Relaxed structures from a DFT study of these cases:
- bis(cyclopentadienyl)cobalt adsorbed on Cu2O(100) with 5.6 bridging OH per nm² (a model of copper's native oxide)
- the reaction O-H* + CoCp2 → O-Co(C5H5)* + CpH (CoCp2 = bis(cyclopentadienyl)cobalt) on Cu2O(100) with 5.6 bridging OH per nm² (a model of copper's native oxide)
- the reaction CoCp2 → C10H9Co* + H* (by C-H scission; CoCp2 = bis(cyclopentadienyl)cobalt) on Cu2O(100) with 5.6 bridging OH per nm² (a model of copper's native oxide)
- the reaction CoCp2 → Co(C5H5)* + C5H5* (CoCp2 = bis(cyclopentadienyl)cobalt) on Cu2O(100) with 5.6 bridging OH per nm² (a model of copper's native oxide)

They can include metastable forms and reference structures, such as a clean host or a free molecule. Learned potentials proposed many of the starting structures, and made any amorphous part.

A slab (C10CoCu64H26O40, net moment 1 μB), relaxed in r2SCAN+rVV10 with the first 56 atoms held:
141
Lattice="11.9648 0 0 0 11.9648 0 0 0 30" pbc="T T F"
H 2.984 0.804 6.008
H 8.967 0.816 6.012
H 5.975 3.802 6.002
H 11.955 3.81 6.005
H 2.991 6.791 6.003
H 8.97 6.787 6
H -0.001 9.783 6.015
H 5.982 9.79 6.003
O 5.976 2.989 6.521
O 11.957 2.994 6.521
O 2.989 5.976 6.522
O 8.971 5.975 6.521
O 5.98 8.975 6.521
O 11.962 8.967 6.53
O 2.984 11.954 6.526
O 8.966 11.963 6.525
Cu 1.565 0.014 7.71
Cu 4.402 0.014 7.711
Cu 7.549 0.019 7.712
Cu 10.384 0.017 7.71
Cu 1.411 3.013 7.706
Cu 4.558 3.011 7.706
Cu 7.394 3.013 7.707
Cu 10.54 3.014 7.707
Cu 1.57 6.001 7.706
Cu 4.406 5.999 7.708
Cu 7.552 5.999 7.706
Cu 10.388 6.001 7.708
Cu 1.416 8.988 7.714
Cu 4.563 8.997 7.706
Cu 7.397 8.995 7.708
Cu 10.542 8.988 7.713
O 5.975 0.001 8.656
O 2.984 2.988 8.651
O 8.967 2.99 8.653
O 5.98 5.982 8.652
O 11.962 5.983 8.652
O 2.992 8.972 8.655
O 8.968 8.971 8.656
O 11.957 11.963 8.655
Cu 2.983 1.487 9.714
Cu 5.978 1.505 9.71
Cu 8.969 1.488 9.714
Cu 11.958 1.503 9.708
Cu 2.985 4.491 9.708
Cu 5.98 4.481 9.716
Cu 8.97 4.493 9.71
Cu 11.96 4.482 9.714
Cu 2.989 7.469 9.715
Cu 5.978 7.486 9.708
Cu 8.969 7.469 9.718
Cu 11.961 7.485 9.71
Cu 2.986 10.476 9.71
Cu 5.977 10.464 9.718
Cu 8.969 10.476 9.71
Cu 11.958 10.46 9.715
O 0.021 2.99 10.789
O 6.003 2.989 10.789
O 2.965 5.978 10.787
O 8.955 5.978 10.794
O 5.993 8.97 10.788
O 11.942 8.97 10.793
O 2.975 11.963 10.791
O 8.974 11.962 10.791
Cu 4.494 8.985 11.849
Cu 1.488 0.002 11.874
Cu 10.463 -0.001 11.87
Cu 1.517 2.974 11.86
Cu 4.519 2.976 11.869
Cu 7.505 2.979 11.852
Cu 10.503 2.985 11.871
Cu 1.466 5.976 11.855
Cu 4.456 5.967 11.863
Cu 7.461 5.977 11.867
Cu 10.443 5.967 11.874
Cu 1.476 8.988 11.857
Cu 7.47 8.959 11.882
Cu 10.458 8.96 11.881
Cu 7.485 11.94 11.866
Cu 4.468 11.955 11.864
O 11.956 0.005 12.942
O 3.02 2.97 12.925
O 9.002 2.977 12.925
O 5.956 5.964 12.925
O 11.943 5.963 12.936
O 2.991 9.023 12.9
O 5.977 11.927 12.916
O 8.964 8.954 12.953
Cu 6.077 4.366 13.829
Cu 2.895 4.595 13.785
Cu 2.949 7.458 13.85
Cu 2.948 1.393 13.871
Cu 9.011 1.403 13.872
Cu 6.085 1.527 13.861
Cu 0.038 1.572 13.903
Cu 0.043 4.399 13.901
Cu 8.966 4.549 13.875
Cu 8.944 7.378 13.894
Cu 11.952 7.544 13.872
Cu 5.91 7.551 13.853
Cu 5.94 10.374 13.891
Cu 11.955 10.388 13.876
Cu 8.993 10.531 13.891
Cu 2.964 10.566 13.891
O 6.152 2.953 15.029
O 2.766 6.015 14.967
O 2.866 0.003 15.089
O 0.017 2.985 15.092
O 8.882 5.955 15.075
O 5.808 8.953 15.059
O 11.918 8.965 15.056
O 8.981 11.957 15.068
H 7.013 2.962 15.468
H 0.809 2.975 15.648
H 9.672 5.962 15.629
H 0.764 8.965 15.58
H 9.797 11.953 15.584
H 3.64 0.021 15.665
H 3.744 3.319 15.736
H 3.438 5.946 15.663
H 6.553 8.919 15.672
H 6.082 5.843 16.01
C 3.521 3.373 16.792
H 1.785 4.768 16.921
H 4.187 7.487 17.016
C 5.799 5.945 17.051
C 2.491 4.115 17.412
H 5.128 2.063 17.639
C 4.808 6.802 17.575
C 4.272 2.695 17.818
H 7.225 4.53 18.05
Co 4.402 4.757 18.068
C 6.424 5.247 18.145
C 2.66 3.96 18.826
C 4.752 6.561 18.985
C 3.701 3.012 19.067
C 5.813 5.668 19.342
H 2.057 4.438 19.584
H 4.07 7.034 19.675
H 4.053 2.688 20.034
H 6.036 5.315 20.337

A slab (C10CoCu64H26O40, net moment 1 μB), relaxed in r2SCAN+rVV10 with the first 56 atoms held:
141
Lattice="11.9648 0 0 0 11.9648 0 0 0 30" pbc="T T F"
H 2.984 0.804 6.008
H 8.967 0.816 6.012
H 5.975 3.802 6.002
H 11.955 3.81 6.005
H 2.991 6.791 6.003
H 8.97 6.787 6
H -0.001 9.783 6.015
H 5.982 9.79 6.003
O 5.976 2.989 6.521
O 11.957 2.994 6.521
O 2.989 5.976 6.522
O 8.971 5.975 6.521
O 5.98 8.975 6.521
O 11.962 8.967 6.53
O 2.984 11.954 6.526
O 8.966 11.963 6.525
Cu 1.565 0.014 7.71
Cu 4.402 0.014 7.711
Cu 7.549 0.019 7.712
Cu 10.384 0.017 7.71
Cu 1.411 3.013 7.706
Cu 4.558 3.011 7.706
Cu 7.394 3.013 7.707
Cu 10.54 3.014 7.707
Cu 1.57 6.001 7.706
Cu 4.406 5.999 7.708
Cu 7.552 5.999 7.706
Cu 10.388 6.001 7.708
Cu 1.416 8.988 7.714
Cu 4.563 8.997 7.706
Cu 7.397 8.995 7.708
Cu 10.542 8.988 7.713
O 5.975 0.001 8.656
O 2.984 2.988 8.651
O 8.967 2.99 8.653
O 5.98 5.982 8.652
O 11.962 5.983 8.652
O 2.992 8.972 8.655
O 8.968 8.971 8.656
O 11.957 11.963 8.655
Cu 2.983 1.487 9.714
Cu 5.978 1.505 9.71
Cu 8.969 1.488 9.714
Cu 11.958 1.503 9.708
Cu 2.985 4.491 9.708
Cu 5.98 4.481 9.716
Cu 8.97 4.493 9.71
Cu 11.96 4.482 9.714
Cu 2.989 7.469 9.715
Cu 5.978 7.486 9.708
Cu 8.969 7.469 9.718
Cu 11.961 7.485 9.71
Cu 2.986 10.476 9.71
Cu 5.977 10.464 9.718
Cu 8.969 10.476 9.71
Cu 11.958 10.46 9.715
O 0.009 2.991 10.786
O 5.959 2.99 10.793
O 2.969 5.977 10.791
O 8.948 5.976 10.791
O 0.019 8.971 10.79
O 6.007 8.971 10.791
O 2.993 11.962 10.791
O 8.959 11.962 10.791
Cu 10.476 2.969 11.847
Cu 1.503 0.009 11.866
Cu 1.485 2.991 11.88
Cu 4.475 2.991 11.879
Cu 7.459 2.965 11.857
Cu 1.476 5.976 11.866
Cu 4.456 5.983 11.87
Cu 7.446 5.974 11.854
Cu 10.437 5.986 11.868
Cu 1.523 8.974 11.851
Cu 4.522 8.967 11.87
Cu 7.502 8.976 11.864
Cu 10.501 8.972 11.873
Cu 7.472 11.949 11.873
Cu 4.482 11.953 11.87
Cu 10.452 11.959 11.863
O 11.959 0.017 12.915
O 8.974 2.929 12.9
O 5.955 5.987 12.933
O 11.939 5.992 12.928
O 3.02 8.971 12.924
O 9.004 8.971 12.931
O 5.976 11.943 12.942
O 2.979 2.992 12.95
Cu 11.891 4.4 13.848
Cu 8.863 7.348 13.792
Cu 0.106 7.588 13.832
Cu 3.01 1.416 13.89
Cu 8.949 1.384 13.888
Cu 5.973 1.561 13.875
Cu 11.92 1.572 13.887
Cu 5.965 4.406 13.869
Cu 8.921 4.491 13.853
Cu 2.965 4.568 13.891
Cu 2.989 7.399 13.873
Cu 6.017 7.551 13.9
Cu 0.11 10.42 13.864
Cu 6.017 10.377 13.903
Cu 3.031 10.546 13.872
Cu 8.934 10.55 13.872
O 8.723 5.93 14.974
O 0.186 8.997 15.036
O 5.932 2.985 15.054
O 11.784 2.995 15.051
O 2.907 5.991 15.071
O 5.989 8.964 15.092
O 8.855 11.945 15.084
O 3.001 11.956 15.068
H 1.049 8.991 15.471
H 6.743 2.987 15.578
H 3.699 5.983 15.624
H 3.817 11.961 15.584
H 0.559 3.03 15.67
H 9.387 6 15.678
H 9.742 8.631 15.739
H 6.778 8.971 15.652
H 9.63 11.929 15.659
H 0.06 6.09 15.984
C 9.522 8.573 16.797
H 7.762 7.202 16.918
H 10.138 4.448 17.013
C 11.758 5.988 17.029
C 8.474 7.846 17.413
C 10.77 5.128 17.567
H 11.132 9.882 17.641
C 10.272 9.254 17.82
H 1.261 7.375 18.008
C 0.453 6.667 18.113
Co 10.389 7.178 18.057
C 8.654 7.982 18.822
C 10.734 5.37 18.971
C 9.715 8.916 19.066
C 11.805 6.264 19.313
H 8.053 7.506 19.582
H 10.058 4.906 19.672
H 10.072 9.227 20.035
H 0.077 6.615 20.305

A slab (C10CoCu64H26O40, net moment 1 μB), relaxed in r2SCAN+rVV10 with the first 56 atoms held:
141
Lattice="11.9648 0 0 0 11.9648 0 0 0 30" pbc="T T F"
H 2.984 0.804 6.008
H 8.967 0.816 6.012
H 5.975 3.802 6.002
H 11.955 3.81 6.005
H 2.991 6.791 6.003
H 8.97 6.787 6
H -0.001 9.783 6.015
H 5.982 9.79 6.003
O 5.976 2.989 6.521
O 11.957 2.994 6.521
O 2.989 5.976 6.522
O 8.971 5.975 6.521
O 5.98 8.975 6.521
O 11.962 8.967 6.53
O 2.984 11.954 6.526
O 8.966 11.963 6.525
Cu 1.565 0.014 7.71
Cu 4.402 0.014 7.711
Cu 7.549 0.019 7.712
Cu 10.384 0.017 7.71
Cu 1.411 3.013 7.706
Cu 4.558 3.011 7.706
Cu 7.394 3.013 7.707
Cu 10.54 3.014 7.707
Cu 1.57 6.001 7.706
Cu 4.406 5.999 7.708
Cu 7.552 5.999 7.706
Cu 10.388 6.001 7.708
Cu 1.416 8.988 7.714
Cu 4.563 8.997 7.706
Cu 7.397 8.995 7.708
Cu 10.542 8.988 7.713
O 5.975 0.001 8.656
O 2.984 2.988 8.651
O 8.967 2.99 8.653
O 5.98 5.982 8.652
O 11.962 5.983 8.652
O 2.992 8.972 8.655
O 8.968 8.971 8.656
O 11.957 11.963 8.655
Cu 2.983 1.487 9.714
Cu 5.978 1.505 9.71
Cu 8.969 1.488 9.714
Cu 11.958 1.503 9.708
Cu 2.985 4.491 9.708
Cu 5.98 4.481 9.716
Cu 8.97 4.493 9.71
Cu 11.96 4.482 9.714
Cu 2.989 7.469 9.715
Cu 5.978 7.486 9.708
Cu 8.969 7.469 9.718
Cu 11.961 7.485 9.71
Cu 2.986 10.476 9.71
Cu 5.977 10.464 9.718
Cu 8.969 10.476 9.71
Cu 11.958 10.46 9.715
O 5.963 2.99 10.793
O 11.937 2.991 10.786
O 3.001 5.976 10.787
O 8.951 5.977 10.794
O 5.985 8.97 10.79
O 11.95 8.971 10.793
O 3.009 11.961 10.789
O 8.995 11.962 10.791
Cu 1.503 5.995 11.847
Cu 1.463 2.978 11.862
Cu 4.468 2.988 11.866
Cu 7.45 2.978 11.873
Cu 10.438 2.986 11.853
Cu 4.478 5.97 11.881
Cu 7.467 5.97 11.88
Cu 10.45 5.998 11.857
Cu 1.479 8.966 11.864
Cu 4.495 8.952 11.866
Cu 7.473 8.974 11.87
Cu 10.462 8.977 11.875
Cu 10.49 11.949 11.863
Cu 1.526 11.951 11.871
Cu 4.511 11.954 11.851
Cu 7.511 11.961 11.871
O 2.963 2.974 12.924
O 8.95 2.973 12.935
O 0 6.035 12.9
O 2.988 8.941 12.916
O 8.966 8.982 12.943
O 0.029 11.946 12.928
O 6.008 11.956 12.924
O 5.972 5.967 12.952
Cu 3.082 1.378 13.83
Cu 11.866 1.606 13.788
Cu 11.921 4.47 13.849
Cu 2.916 4.563 13.85
Cu 9.013 1.409 13.902
Cu 5.97 1.563 13.875
Cu 5.948 4.391 13.893
Cu 8.96 4.554 13.871
Cu 2.947 7.387 13.889
Cu 8.964 7.4 13.876
Cu 6.001 7.544 13.89
Cu 11.939 7.579 13.891
Cu 6.019 10.382 13.872
Cu 11.925 10.37 13.873
Cu 3.091 10.505 13.862
Cu 9.009 10.548 13.904
O 11.734 3.027 14.966
O 3.155 11.931 15.031
O 5.885 2.969 15.074
O 2.811 5.965 15.055
O 8.926 5.975 15.055
O 5.989 8.97 15.067
O 11.844 8.978 15.09
O 8.985 11.961 15.093
H 4.014 11.939 15.474
H 6.675 2.976 15.629
H 9.736 5.975 15.579
H 6.805 8.966 15.583
H 0.749 0.322 15.75
H 0.435 2.958 15.667
H 3.552 5.93 15.672
H 0.655 8.995 15.664
H 9.776 11.952 15.651
H 3.053 2.875 16.003
C 0.52 0.387 16.805
H 10.746 1.781 16.91
C 2.778 2.976 17.046
H 1.159 4.512 17.021
C 11.45 1.133 17.412
C 1.787 3.831 17.577
H 2.123 11.05 17.673
C 1.266 11.685 17.841
H 4.219 1.569 18.035
Co 1.393 1.785 18.071
C 3.415 2.282 18.135
C 11.613 0.995 18.827
C 1.742 3.59 18.985
C 0.691 0.051 19.084
C 2.809 2.699 19.336
H 11.007 1.481 19.577
H 1.062 4.058 19.681
H 1.038 11.704 20.056
H 3.04 2.347 20.329

A slab (C10CoCu64H26O40, net moment 1 μB), relaxed in r2SCAN+rVV10 with the first 56 atoms held:
141
Lattice="11.9648 0 0 0 11.9648 0 0 0 30" pbc="T T F"
H 2.984 0.804 6.008
H 8.967 0.816 6.012
H 5.975 3.802 6.002
H 11.955 3.81 6.005
H 2.991 6.791 6.003
H 8.97 6.787 6
H -0.001 9.783 6.015
H 5.982 9.79 6.003
O 5.976 2.989 6.521
O 11.957 2.994 6.521
O 2.989 5.976 6.522
O 8.971 5.975 6.521
O 5.98 8.975 6.521
O 11.962 8.967 6.53
O 2.984 11.954 6.526
O 8.966 11.963 6.525
Cu 1.565 0.014 7.71
Cu 4.402 0.014 7.711
Cu 7.549 0.019 7.712
Cu 10.384 0.017 7.71
Cu 1.411 3.013 7.706
Cu 4.558 3.011 7.706
Cu 7.394 3.013 7.707
Cu 10.54 3.014 7.707
Cu 1.57 6.001 7.706
Cu 4.406 5.999 7.708
Cu 7.552 5.999 7.706
Cu 10.388 6.001 7.708
Cu 1.416 8.988 7.714
Cu 4.563 8.997 7.706
Cu 7.397 8.995 7.708
Cu 10.542 8.988 7.713
O 5.975 0.001 8.656
O 2.984 2.988 8.651
O 8.967 2.99 8.653
O 5.98 5.982 8.652
O 11.962 5.983 8.652
O 2.992 8.972 8.655
O 8.968 8.971 8.656
O 11.957 11.963 8.655
Cu 2.983 1.487 9.714
Cu 5.978 1.505 9.71
Cu 8.969 1.488 9.714
Cu 11.958 1.503 9.708
Cu 2.985 4.491 9.708
Cu 5.98 4.481 9.716
Cu 8.97 4.493 9.71
Cu 11.96 4.482 9.714
Cu 2.989 7.469 9.715
Cu 5.978 7.486 9.708
Cu 8.969 7.469 9.718
Cu 11.961 7.485 9.71
Cu 2.986 10.476 9.71
Cu 5.977 10.464 9.718
Cu 8.969 10.476 9.71
Cu 11.958 10.46 9.715
O 0.008 2.99 10.786
O 5.961 2.99 10.793
O 2.969 5.977 10.791
O 8.947 5.977 10.791
O 0.02 8.971 10.79
O 6.007 8.971 10.791
O 2.991 11.962 10.791
O 8.958 11.962 10.791
Cu 10.476 2.969 11.849
Cu 1.502 0.012 11.866
Cu 1.485 2.991 11.88
Cu 4.476 2.992 11.878
Cu 7.459 2.966 11.858
Cu 1.476 5.973 11.865
Cu 4.457 5.983 11.871
Cu 7.446 5.975 11.855
Cu 10.437 5.984 11.868
Cu 1.523 8.973 11.85
Cu 4.522 8.967 11.871
Cu 7.502 8.976 11.864
Cu 10.502 8.973 11.873
Cu 7.471 11.95 11.873
Cu 4.481 11.953 11.869
Cu 10.45 11.961 11.864
O 11.958 0.022 12.916
O 8.974 2.931 12.902
O 2.98 2.993 12.949
O 5.955 5.988 12.934
O 11.938 5.986 12.927
O 3.02 8.971 12.924
O 9.005 8.973 12.93
O 5.975 11.945 12.941
Cu 8.867 7.35 13.792
Cu 0.104 7.584 13.828
Cu 3.01 1.417 13.889
Cu 8.945 1.385 13.89
Cu 5.971 1.562 13.874
Cu 11.918 1.575 13.89
Cu 5.966 4.407 13.87
Cu 11.893 4.396 13.851
Cu 8.923 4.494 13.855
Cu 2.957 4.568 13.89
Cu 2.981 7.398 13.873
Cu 6.018 7.552 13.9
Cu 0.107 10.423 13.861
Cu 6.016 10.379 13.902
Cu 3.03 10.546 13.871
Cu 8.93 10.553 13.87
O 8.73 5.933 14.976
O 0.182 8.997 15.028
O 5.931 2.986 15.054
O 11.785 2.995 15.058
O 2.893 5.991 15.072
O 5.988 8.965 15.092
O 8.845 11.946 15.085
O 3 11.957 15.067
H 1.043 8.99 15.466
H 6.741 2.987 15.58
H 3.683 5.983 15.627
H 3.816 11.961 15.582
H 0.563 3.029 15.673
H 9.396 6.003 15.677
H 9.741 8.641 15.731
H 6.777 8.974 15.652
H 9.616 11.928 15.665
H 0.019 6.068 15.978
C 9.519 8.589 16.789
H 7.764 7.214 16.916
C 11.735 5.989 17.03
H 10.108 4.459 17.075
C 8.472 7.864 17.408
C 10.755 5.145 17.603
H 11.125 9.908 17.627
C 10.266 9.279 17.809
H 1.257 7.393 17.953
C 0.449 6.691 18.088
Co 10.386 7.205 18.059
C 8.651 8.01 18.817
C 10.744 5.416 19.003
C 9.708 8.949 19.056
C 11.824 6.312 19.308
H 8.049 7.537 19.578
H 10.079 4.968 19.726
H 10.063 9.267 20.024
H 0.115 6.683 20.288

A slab (C10CoCu64H26O40, net moment 1 μB), relaxed in r2SCAN+rVV10 with the first 56 atoms held:
141
Lattice="11.9648 0 0 0 11.9648 0 0 0 30" pbc="T T F"
H 2.984 0.804 6.008
H 8.967 0.816 6.012
H 5.975 3.802 6.002
H 11.955 3.81 6.005
H 2.991 6.791 6.003
H 8.97 6.787 6
H -0.001 9.783 6.015
H 5.982 9.79 6.003
O 5.976 2.989 6.521
O 11.957 2.994 6.521
O 2.989 5.976 6.522
O 8.971 5.975 6.521
O 5.98 8.975 6.521
O 11.962 8.967 6.53
O 2.984 11.954 6.526
O 8.966 11.963 6.525
Cu 1.565 0.014 7.71
Cu 4.402 0.014 7.711
Cu 7.549 0.019 7.712
Cu 10.384 0.017 7.71
Cu 1.411 3.013 7.706
Cu 4.558 3.011 7.706
Cu 7.394 3.013 7.707
Cu 10.54 3.014 7.707
Cu 1.57 6.001 7.706
Cu 4.406 5.999 7.708
Cu 7.552 5.999 7.706
Cu 10.388 6.001 7.708
Cu 1.416 8.988 7.714
Cu 4.563 8.997 7.706
Cu 7.397 8.995 7.708
Cu 10.542 8.988 7.713
O 5.975 0.001 8.656
O 2.984 2.988 8.651
O 8.967 2.99 8.653
O 5.98 5.982 8.652
O 11.962 5.983 8.652
O 2.992 8.972 8.655
O 8.968 8.971 8.656
O 11.957 11.963 8.655
Cu 2.983 1.487 9.714
Cu 5.978 1.505 9.71
Cu 8.969 1.488 9.714
Cu 11.958 1.503 9.708
Cu 2.985 4.491 9.708
Cu 5.98 4.481 9.716
Cu 8.97 4.493 9.71
Cu 11.96 4.482 9.714
Cu 2.989 7.469 9.715
Cu 5.978 7.486 9.708
Cu 8.969 7.469 9.718
Cu 11.961 7.485 9.71
Cu 2.986 10.476 9.71
Cu 5.977 10.464 9.718
Cu 8.969 10.476 9.71
Cu 11.958 10.46 9.715
O 0.044 2.988 10.795
O 5.972 2.987 10.798
O 3 5.974 10.776
O 8.936 5.977 10.782
O 0.059 8.973 10.803
O 5.904 8.974 10.799
O 2.986 11.962 10.785
O 8.971 11.963 10.79
Cu 1.435 5.97 11.741
Cu 10.474 0.013 11.85
Cu 4.545 5.953 11.775
Cu 10.429 5.977 11.839
Cu 7.429 8.975 11.833
Cu 10.497 8.981 11.826
Cu 4.483 11.943 11.85
Cu 1.544 3.001 11.873
Cu 4.496 3.006 11.903
Cu 7.481 2.988 11.856
Cu 10.515 2.996 11.868
Cu 7.457 5.981 11.865
Cu 1.541 8.869 11.913
Cu 4.428 8.863 11.919
Cu 1.5 11.962 11.864
Cu 7.475 11.954 11.861
O 0.003 0.028 12.927
O 8.999 3.007 12.908
O 5.971 5.984 12.935
O 11.942 5.994 12.868
O 8.97 8.983 12.852
O 5.974 11.943 12.923
O 3.013 3.034 13
O 2.979 8.697 13.026
Cu 3.001 4.758 13.663
Cu 3.004 10.38 13.747
Cu 3.034 1.394 13.831
Cu 9.011 1.428 13.845
Cu 0.184 4.447 13.85
Cu 8.956 7.419 13.827
Cu 11.914 10.401 13.84
Cu 8.996 10.552 13.814
Cu 0.108 1.608 13.859
Cu 6.009 1.558 13.858
Cu 6.02 4.405 13.869
Cu 8.959 4.579 13.857
H 3.008 7.185 13.873
Cu 11.84 7.536 13.863
Cu 6.096 7.554 13.876
Cu 6.031 10.365 13.865
O 3.029 6.401 14.479
O 3.016 11.848 14.901
O 6.019 2.977 15.046
O 8.912 6.008 15.036
O 11.745 8.983 15.02
O 9.017 11.962 15.021
O 0.254 3.025 15.054
O 6.088 8.964 15.073
H 1.155 2.979 15.401
H 3.841 11.816 15.403
H 6.854 2.971 15.531
H 6.933 8.992 15.54
H 9.865 11.951 15.484
H 9.71 6.012 15.577
Cu 1.495 6.286 15.55
H 2.936 8.666 15.554
H 0.54 8.932 15.616
H 11.697 5.195 16.271
C 2.933 8.573 16.631
H 10.893 7.743 16.942
C 0.183 5.874 17.004
H 4.264 6.832 16.966
H 1.55 10.197 17.288
C 3.646 7.612 17.384
C 11.53 7.082 17.515
C 2.207 9.38 17.553
Co 1.625 7.397 17.842
H 1.635 4.522 18.069
C 1 5.395 18.107
C 3.441 7.897 18.779
C 11.833 7.224 18.897
C 2.583 9.005 18.885
C 0.75 6.175 19.264
H 11.484 8.018 19.539
H 3.856 7.332 19.6
H 2.198 9.434 19.797
H 1.204 6.034 20.233

A slab (C10CoCu64H26O40, net moment 1 μB), relaxed in r2SCAN+rVV10 with the first 56 atoms held:
141
Lattice="11.9648 0 0 0 11.9648 0 0 0 30" pbc="T T F"
H 2.984 0.804 6.008
H 8.967 0.816 6.012
H 5.975 3.802 6.002
H 11.955 3.81 6.005
H 2.991 6.791 6.003
H 8.97 6.787 6
H -0.001 9.783 6.015
H 5.982 9.79 6.003
O 5.976 2.989 6.521
O 11.957 2.994 6.521
O 2.989 5.976 6.522
O 8.971 5.975 6.521
O 5.98 8.975 6.521
O 11.962 8.967 6.53
O 2.984 11.954 6.526
O 8.966 11.963 6.525
Cu 1.565 0.014 7.71
Cu 4.402 0.014 7.711
Cu 7.549 0.019 7.712
Cu 10.384 0.017 7.71
Cu 1.411 3.013 7.706
Cu 4.558 3.011 7.706
Cu 7.394 3.013 7.707
Cu 10.54 3.014 7.707
Cu 1.57 6.001 7.706
Cu 4.406 5.999 7.708
Cu 7.552 5.999 7.706
Cu 10.388 6.001 7.708
Cu 1.416 8.988 7.714
Cu 4.563 8.997 7.706
Cu 7.397 8.995 7.708
Cu 10.542 8.988 7.713
O 5.975 0.001 8.656
O 2.984 2.988 8.651
O 8.967 2.99 8.653
O 5.98 5.982 8.652
O 11.962 5.983 8.652
O 2.992 8.972 8.655
O 8.968 8.971 8.656
O 11.957 11.963 8.655
Cu 2.983 1.487 9.714
Cu 5.978 1.505 9.71
Cu 8.969 1.488 9.714
Cu 11.958 1.503 9.708
Cu 2.985 4.491 9.708
Cu 5.98 4.481 9.716
Cu 8.97 4.493 9.71
Cu 11.96 4.482 9.714
Cu 2.989 7.469 9.715
Cu 5.978 7.486 9.708
Cu 8.969 7.469 9.718
Cu 11.961 7.485 9.71
Cu 2.986 10.476 9.71
Cu 5.977 10.464 9.718
Cu 8.969 10.476 9.71
Cu 11.958 10.46 9.715
O 5.993 2.991 10.789
O 11.939 2.99 10.789
O 2.966 5.976 10.787
O 8.956 5.977 10.794
O 0.019 8.97 10.793
O 6.003 8.971 10.788
O 2.974 11.961 10.792
O 8.976 11.963 10.791
Cu 4.493 2.967 11.847
Cu 7.487 0.011 11.865
Cu 1.474 2.964 11.853
Cu 7.471 2.993 11.883
Cu 10.458 2.992 11.879
Cu 1.466 5.977 11.854
Cu 4.457 5.983 11.862
Cu 7.461 5.975 11.867
Cu 10.443 5.985 11.874
Cu 1.517 8.979 11.863
Cu 4.519 8.977 11.869
Cu 7.503 8.973 11.853
Cu 10.501 8.967 11.874
Cu 1.488 11.949 11.875
Cu 4.469 11.961 11.863
Cu 10.464 11.952 11.871
O 5.978 0.021 12.914
O 2.988 2.927 12.896
O 5.957 5.988 12.925
O 11.943 5.991 12.936
O 3.021 8.982 12.926
O 8.999 8.971 12.927
O 11.957 11.943 12.944
O 8.965 2.995 12.953
Cu 2.953 4.492 13.846
Cu 2.902 7.358 13.787
Cu 6.067 7.584 13.832
Cu 2.967 1.384 13.889
Cu 8.992 1.418 13.891
Cu 5.938 1.574 13.888
Cu 11.956 1.562 13.875
Cu 5.907 4.398 13.85
Cu 11.954 4.409 13.87
Cu 8.941 4.571 13.894
Cu 8.96 7.4 13.878
Cu 0.046 7.553 13.903
Cu 0.04 10.378 13.906
Cu 6.076 10.422 13.862
Cu 9.008 10.545 13.875
Cu 2.956 10.558 13.872
O 2.776 5.935 14.964
O 6.135 8.997 15.033
O 5.803 2.995 15.055
O 11.921 2.987 15.053
O 8.877 5.993 15.076
O 0.022 8.965 15.096
O 2.877 11.95 15.09
O 8.979 11.957 15.069
H 6.992 8.988 15.478
H 0.767 2.987 15.576
H 9.668 5.986 15.63
H 0.816 8.975 15.649
H 9.795 11.961 15.585
H 6.546 3.031 15.671
H 3.447 6.004 15.659
H 3.656 11.935 15.66
H 3.728 8.636 15.761
H 6.056 6.076 16.005
C 3.501 8.566 16.816
H 1.779 7.156 16.921
H 4.159 4.445 17.026
C 5.78 5.974 17.048
C 2.48 7.806 17.424
C 4.788 5.127 17.58
H 5.107 9.86 17.689
C 4.252 9.222 17.856
H 7.201 7.399 18.038
C 6.403 6.68 18.138
Co 4.388 7.165 18.081
C 2.639 7.947 18.843
C 4.748 5.361 18.994
C 3.672 8.893 19.101
C 5.81 6.249 19.345
H 2.034 7.456 19.591
H 4.07 4.886 19.688
H 4.019 9.207 20.073
H 6.043 6.601 20.337
